Relaxed crystal structures

Ge2Te3 (P-31m), relaxed in r2SCAN+U+rVV10:
{"group": "P-31m", "cell": {"a": 6.936, "c": 7.08}, "sites": [["Ge", "2c", "1/3", "2/3", 0], ["Ge", "2e", 0, 0, 0.1705], ["Te", "6k", 0.358, 0, 0.2683]]}

Ge2Te3 (C2/m), relaxed in r2SCAN+U+rVV10:
{"group": "C2/m", "cell": {"a": 8.158, "b": 12.797, "c": 6.775, "beta": 86.28}, "sites": [["Ge", "8j", 0.1437, 0.3508, 0.9372], ["Te", "8j", 0.3138, 0.3262, 0.2465], ["Te", "4i", 0.292, 0, 0.312]]}

SnTe5 (P2/m), relaxed in r2SCAN+U+rVV10:
{"group": "P2/m", "cell": {"a": 5.629, "b": 4.244, "c": 8.106, "beta": 94.69}, "sites": [["Sn", "1a", 0, 0, 0], ["Te", "1f", 0, 0.5, 0.5], ["Te", "2m", 0.2882, 0, 0.3359], ["Te", "2n", 0.3327, 0.5, 0.8623]]}

ScTe2 (Immm), relaxed in r2SCAN+U+rVV10:
{"group": "Immm", "cell": {"a": 3.978, "b": 5.927, "c": 13.742}, "sites": [["Sc", "4i", 0, 0, 0.3651], ["Te", "4g", 0, 0.2518, 0], ["Te", "4j", 0.5, 0, 0.2134]]}

ScTe2 (Pnma), relaxed in r2SCAN+U+rVV10:
{"group": "Pnma", "cell": {"a": 24.454, "b": 4.215, "c": 7.255}, "sites": [["Sc", "4c", 0.0599, 0.25, 0.5955], ["Sc", "4c", 0.3126, 0.25, 0.5438], ["Te", "4c", 0.3589, 0.25, 0.9317], ["Te", "4c", 0.1202, 0.25, 0.9356], ["Te", "4c", 0.2664, 0.25, 0.1617], ["Te", "4c", 1.0052, 0.25, 0.2551]]}
